Relaxed structures: PtSe2 on MoTeSe

In the stack, the two sheets are strained by up to about 3% to share a cell.

The stack (Mo19Pt16Se51Te19), relaxed in r2SCAN+rVV10:
105
Lattice="14.84 0 0 7.42 12.8518 0 0 0 23.5537" pbc="T T F"
Te 12.888 0.226 6.992
Te 7.03 0.902 6.993
Te 1.172 1.578 6.992
Te 10.154 2.255 6.993
Te 4.296 2.931 6.993
Te 13.278 3.608 6.993
Te 7.42 4.284 6.992
Te 16.402 4.961 6.992
Te 10.544 5.637 6.993
Te 4.687 6.313 6.993
Te 13.669 6.99 6.992
Te 7.81 7.666 6.993
Te 16.793 8.342 6.992
Te 10.935 9.019 6.993
Te 19.917 9.695 6.993
Te 14.059 10.372 6.992
Te 8.201 11.048 6.992
Te 17.183 11.725 6.993
Te 11.325 12.401 6.993
Mo -0.001 0 8.851
Mo 8.984 0.677 8.852
Mo 3.123 1.353 8.853
Mo 12.107 2.029 8.853
Mo 6.248 2.704 8.851
Mo 15.23 3.384 8.853
Mo 9.373 4.06 8.852
Mo 3.516 4.734 8.853
Mo 12.496 5.41 8.853
Mo 6.638 6.089 8.852
Mo 15.622 6.764 8.851
Mo 9.763 7.441 8.853
Mo 18.746 8.117 8.853
Mo 12.887 8.792 8.852
Mo 7.03 9.469 8.853
Mo 16.01 10.148 8.852
Mo 10.156 10.823 8.852
Mo 19.135 11.497 8.852
Mo 13.278 12.176 8.853
Se 12.885 0.219 10.465
Se 7.035 0.901 10.466
Se 1.166 1.581 10.464
Se 10.156 2.259 10.465
Se 4.295 2.928 10.47
Se 13.278 3.606 10.472
Se 7.417 4.282 10.453
Se 16.407 4.962 10.468
Se 10.542 5.64 10.469
Se 4.685 6.312 10.47
Se 13.671 6.985 10.459
Se 7.811 7.666 10.47
Se 16.791 8.348 10.458
Se 10.935 9.018 10.471
Se 19.919 9.695 10.47
Se 14.055 10.369 10.466
Se 8.206 11.05 10.456
Se 17.183 11.725 10.472
Se 11.324 12.405 10.469
Se 2.172 1.239 13.912
Se 5.87 1.241 13.91
Se 9.582 1.237 13.911
Se 13.296 1.248 13.912
Se 4.019 4.458 13.908
Se 7.733 4.456 13.92
Se 11.443 4.451 13.908
Se 15.145 4.451 13.909
Se 5.874 7.668 13.907
Se 9.585 7.666 13.907
Se 13.292 7.673 13.915
Se 17.008 7.662 13.916
Se 7.725 10.877 13.919
Se 11.441 10.879 13.908
Se 15.153 10.882 13.911
Se 18.861 10.881 13.908
Pt 0.31 0.17 15.226
Pt 4.02 0.17 15.228
Pt 7.73 0.169 15.227
Pt 11.44 0.169 15.226
Pt 2.165 3.383 15.226
Pt 5.874 3.382 15.226
Pt 9.585 3.382 15.227
Pt 13.295 3.383 15.229
Pt 4.02 6.595 15.228
Pt 7.73 6.597 15.227
Pt 11.439 6.596 15.226
Pt 15.15 6.595 15.226
Pt 5.874 9.808 15.228
Pt 9.585 9.807 15.226
Pt 13.295 9.809 15.227
Pt 17.005 9.809 15.226
Se 4.019 2.312 16.543
Se 7.73 2.312 16.544
Se 11.44 2.311 16.545
Se 15.151 2.312 16.544
Se 5.876 5.524 16.545
Se 9.584 5.524 16.543
Se 13.294 5.526 16.545
Se 17.005 5.525 16.543
Se 7.73 8.739 16.544
Se 11.44 8.737 16.543
Se 15.15 8.737 16.543
Se 18.859 8.737 16.545
Se 9.584 11.95 16.544
Se 13.295 11.951 16.546
Se 17.005 11.951 16.543
Se 20.715 11.951 16.543
